Relaxed crystal structures

Y2Ge3N4 (I4/mmm), relaxed in r2SCAN:
{"group": "I4/mmm", "cell": {"a": 3.715, "c": 17.782}, "sites": [["Y", "4e", 0, 0, 0.4081], ["Ge", "2a", 0, 0, 0], ["Ge", "4e", 0, 0, 0.2272], ["N", "4c", 0, 0.5, 0], ["N", "4e", 0, 0, 0.1244]]}

Y2Ge3N4 (P-3m1), relaxed in r2SCAN:
{"group": "P-3m1", "cell": {"a": 3.376, "c": 13.016}, "sites": [["Ge", "1a", 0, 0, 0], ["N", "2d", "1/3", "2/3", 0.1249], ["Y", "2d", "2/3", "1/3", 0.211], ["N", "2c", 0, 0, 0.3409], ["Ge", "2d", "1/3", "2/3", 0.4173]]}

Y2Ge3N4 (Imm2), relaxed in r2SCAN:
{"group": "Imm2", "cell": {"a": 3.295, "b": 20.386, "c": 3.872}, "sites": [["Ge", "2a", 0, 0, 0.78], ["N", "4d", 0, 0.0789, 0.0597], ["Ge", "4d", 0, 0.6013, 0.8129], ["Y", "4d", 0, 0.1889, -0.223], ["N", "4d", 0, 0.6973, -0.299]]}

Y2Ge3N4 (I-4m2), relaxed in r2SCAN:
{"group": "I-4m2", "cell": {"a": 3.313, "c": 23.025}, "sites": [["Ge", "2a", 0, 0, 0], ["N", "4f", 0, 0.5, 0.0439], ["Y", "4e", 0, 0, 0.3812], ["N", "4e", 0, 0, 0.1497], ["Ge", "4e", 0, 0, 0.2301]]}

Y2Ge3N4 (P-4m2), relaxed in r2SCAN:
{"group": "P-4m2", "cell": {"a": 6.512, "c": 12.775}, "sites": [["Ge", "4h", 0.2491, 0.2491, 0], ["N", "4j", 0.2499, 0, 0.0816], ["N", "4k", 0.2518, 0.5, 0.0797], ["Y", "2e", 0, 0, 0.2203], ["Y", "2f", 0.5, 0.5, 0.22], ["Y", "2g", 0, 0.5, 0.2085], ["Y", "2g", 0, 0.5, 0.7778], ["N", "8l", 0.2523, 0.2479, 0.2758], ["Ge", "8l", 0.1885, 0.312, 0.4147]]}

Y2Ge3N4 (Pma2), relaxed in r2SCAN:
{"group": "Pma2", "cell": {"a": 6.486, "b": 6.507, "c": 12.712}, "sites": [["Ge", "4d", -0.0002, 0.2511, 0], ["N", "2a", 0, 0, 0.0801], ["N", "2b", 0, 0.5, 0.0824], ["N", "2c", 0.25, 0.2478, 0.9186], ["N", "2c", 0.25, 0.7493, 0.9187], ["Y", "2c", 0.25, -0.0045, 0.215], ["Y", "2c", 0.25, 0.4999, 0.2239], ["Y", "2c", 0.25, -0.0013, 0.7763], ["Y", "2c", 0.25, 0.4945, 0.7845], ["N", "4d", 0.0009, 0.2523, 0.2786], ["N", "4d", -0.0004, 0.2478, 0.7212], ["Ge", "4d", 0.0609, 0.1749, 0.4176], ["Ge", "4d", 0.9391, 0.3248, 0.5821]]}

Y2Ge3N4 (Pma2), relaxed in r2SCAN:
{"group": "Pma2", "cell": {"a": 6.46, "b": 6.603, "c": 12.662}, "sites": [["Y", "2c", 0.25, 0.0005, 0], ["Y", "2c", 0.25, 0.5044, 0.0128], ["N", "2c", 0.25, 0.2592, 0.1454], ["N", "2c", 0.25, 0.744, 0.1451], ["Ge", "4d", 0.0005, 0.1891, 0.2172], ["N", "4d", -0.0002, 0.2506, 0.3605], ["Y", "2c", 0.25, 0.0002, 0.4232], ["Y", "2c", 0.25, 0.4997, 0.4158], ["N", "2c", 0.25, 0.2577, 0.5574], ["N", "2c", 0.25, 0.7413, 0.5572], ["Ge", "4d", -0.0016, 0.1879, 0.6292], ["Ge", "4d", 0.0573, 0.3238, 0.808], ["N", "4d", 0.0001, 0.2481, 0.9479]]}

YGeN2 (Pmm2), relaxed in r2SCAN:
{"group": "Pmm2", "cell": {"a": 3.24, "b": 6.577, "c": 5.177}, "sites": [["Y", "1a", 0, 0, 0.0345], ["Y", "1b", 0, 0.5, 0], ["N", "2g", 0, 0.2691, 0.352], ["Ge", "2h", 0.5, 0.1947, 0.5205], ["N", "2h", 0.5, 0.2464, 0.8719]]}

Y2Ge3N4 (P2221), relaxed in r2SCAN:
{"group": "P222_1", "cell": {"a": 4.454, "b": 12.864, "c": 4.681}, "sites": [["Ge", "2a", 0.7504, 0, 0], ["N", "2c", 0, 0.0809, 0.25], ["N", "2d", 0.5, 0.9192, 0.25], ["Y", "4e", 0.2501, 0.2179, -0.0045], ["N", "4e", 0.7503, 0.2767, -0.0044], ["Ge", "4e", 0.7498, 0.4147, 0.1221]]}

Y2Ge3N4 (Pma2), relaxed in r2SCAN:
{"group": "Pma2", "cell": {"a": 6.491, "b": 6.563, "c": 25.028}, "sites": [["Ge", "4d", 0, 0.2552, 0], ["N", "2a", 0, 0, 0.0391], ["N", "2b", 0, 0.5, 0.0428], ["N", "2c", 0.25, 0.2554, 0.9588], ["N", "2c", 0.25, 0.7446, 0.9588], ["Y", "2c", 0.25, 0, 0.107], ["Y", "2c", 0.25, 0.5, 0.115], ["Y", "2c", 0.25, -0.0001, 0.8923], ["Y", "2c", 0.25, 0.5, 0.8855], ["N", "4d", -0.0001, 0.2479, 0.1404], ["N", "4d", -0.0001, 0.2479, 0.8593], ["Ge", "4d", 0.0004, 0.1932, 0.2131], ["Ge", "4d", 0.0004, 0.1935, 0.7865], ["N", "2c", 0.25, 0.2661, 0.2478], ["N", "2c", 0.25, 0.7315, 0.2478], ["N", "2c", 0.25, 0.2655, 0.7515], ["N", "2c", 0.25, 0.7321, 0.7516], ["Y", "2c", 0.25, -0.0057, 0.3151], ["Y", "2c", 0.25, 0.4987, 0.32], ["Y", "2c", 0.25, -0.0057, 0.6841], ["Y", "2c", 0.25, 0.4987, 0.6793], ["N", "4d", 0.0006, 0.2497, 0.3474], ["N", "4d", 0.0006, 0.2498, 0.652], ["Ge", "4d", 0.0592, 0.1756, 0.4182], ["Ge", "4d", 0.0591, 0.1756, 0.5811], ["Ge", "4d", 0.9335, 0.3326, 0.4997]]}

Y2Ge3N4 (P-421m), relaxed in r2SCAN:
{"group": "P-42_1m", "cell": {"a": 7.65, "c": 4.675}, "sites": [["Ge", "2a", 0, 0, 0], ["Ge", "4e", 0.1188, 0.3812, 0.0005], ["Y", "4e", 0.3138, 0.1862, 0.4969], ["N", "8f", 0.0444, 0.1909, 0.7658]]}

Y2Ge3N4 (P21), relaxed in r2SCAN:
{"group": "P2_1", "cell": {"a": 7.351, "b": 8.04, "c": 4.8, "beta": 91.27}, "sites": [["Ge", "2a", 0.767, 0.005, 1.0115], ["Ge", "2a", 0.0943, 0.135, 1.0068], ["Ge", "2a", 0.3913, 0.8495, -0.0353], ["N", "2a", 0.5905, 0.9277, 0.7578], ["N", "2a", 0.6547, 0.153, 0.2574], ["N", "2a", 0.8517, 0.8214, 0.2239], ["N", "2a", 0.2124, -0.0163, 0.7765], ["Y", "2a", 0.8892, 0.2911, 0.5062], ["Y", "2a", 0.5972, 0.6744, 0.4681]]}

Y2Ge3N4 (Imm2), relaxed in r2SCAN:
{"group": "Imm2", "cell": {"a": 6.514, "b": 3.33, "c": 24.117}, "sites": [["Ge", "4c", 0.2532, 0, 0], ["N", "2a", 0, 0, 0.0413], ["N", "2b", 0, 0.5, 0.5435], ["N", "4c", 0.2463, 0, 0.4583], ["Y", "2b", 0, 0.5, 0.1113], ["Y", "2b", 0, 0.5, 0.8893], ["Y", "2a", 0, 0, 0.6163], ["Y", "2a", 0, 0, 0.3845], ["N", "4c", 0.2512, 0, 0.1446], ["N", "4c", 0.251, 0, 0.8561], ["Ge", "4c", 0.1844, 0, 0.2193], ["Ge", "4c", 0.1847, 0, 0.7814]]}

La2Ge3N4 (P-421m), relaxed in r2SCAN:
{"group": "P-42_1m", "cell": {"a": 7.865, "c": 4.846}, "sites": [["Ge", "2a", 0, 0, 0], ["Ge", "4e", 0.1206, 0.3794, -0.0033], ["La", "4e", 0.3249, 0.1751, 0.5115], ["N", "8f", 0.0451, 0.1899, 0.779]]}

Y2Ge3N4 (P-421m), relaxed in HSE06:
{"group": "P-42_1m", "cell": {"a": 7.631, "c": 4.69}, "sites": [["Ge", "2a", 0, 0, 0], ["Ge", "4e", 0.1185, 0.3815, -0.0017], ["Y", "4e", 0.3121, 0.1879, 0.4951], ["N", "8f", 0.044, 0.191, 0.7664]]}

Y2Ge3N4 (P21/c), relaxed in r2SCAN:
{"group": "P2_1/c", "cell": {"a": 13.685, "b": 7.268, "c": 5.588, "beta": 97.94}, "sites": [["Y", "4e", 0.1067, 0.1131, 0.1308], ["Y", "4e", 0.3148, 0.1094, 0.5596], ["Ge", "4e", 0.1291, 0.6464, 0.1466], ["Ge", "4e", 0.3257, 0.6343, 0.5598], ["Ge", "4e", 0.5012, 0.6742, 0.5635], ["N", "4e", 0.0742, 0.6698, 0.4322], ["N", "4e", 0.1322, 0.09, 0.5351], ["N", "4e", 0.2672, 0.6806, 0.2331], ["N", "4e", 0.2781, 0.0929, 0.1427]]}
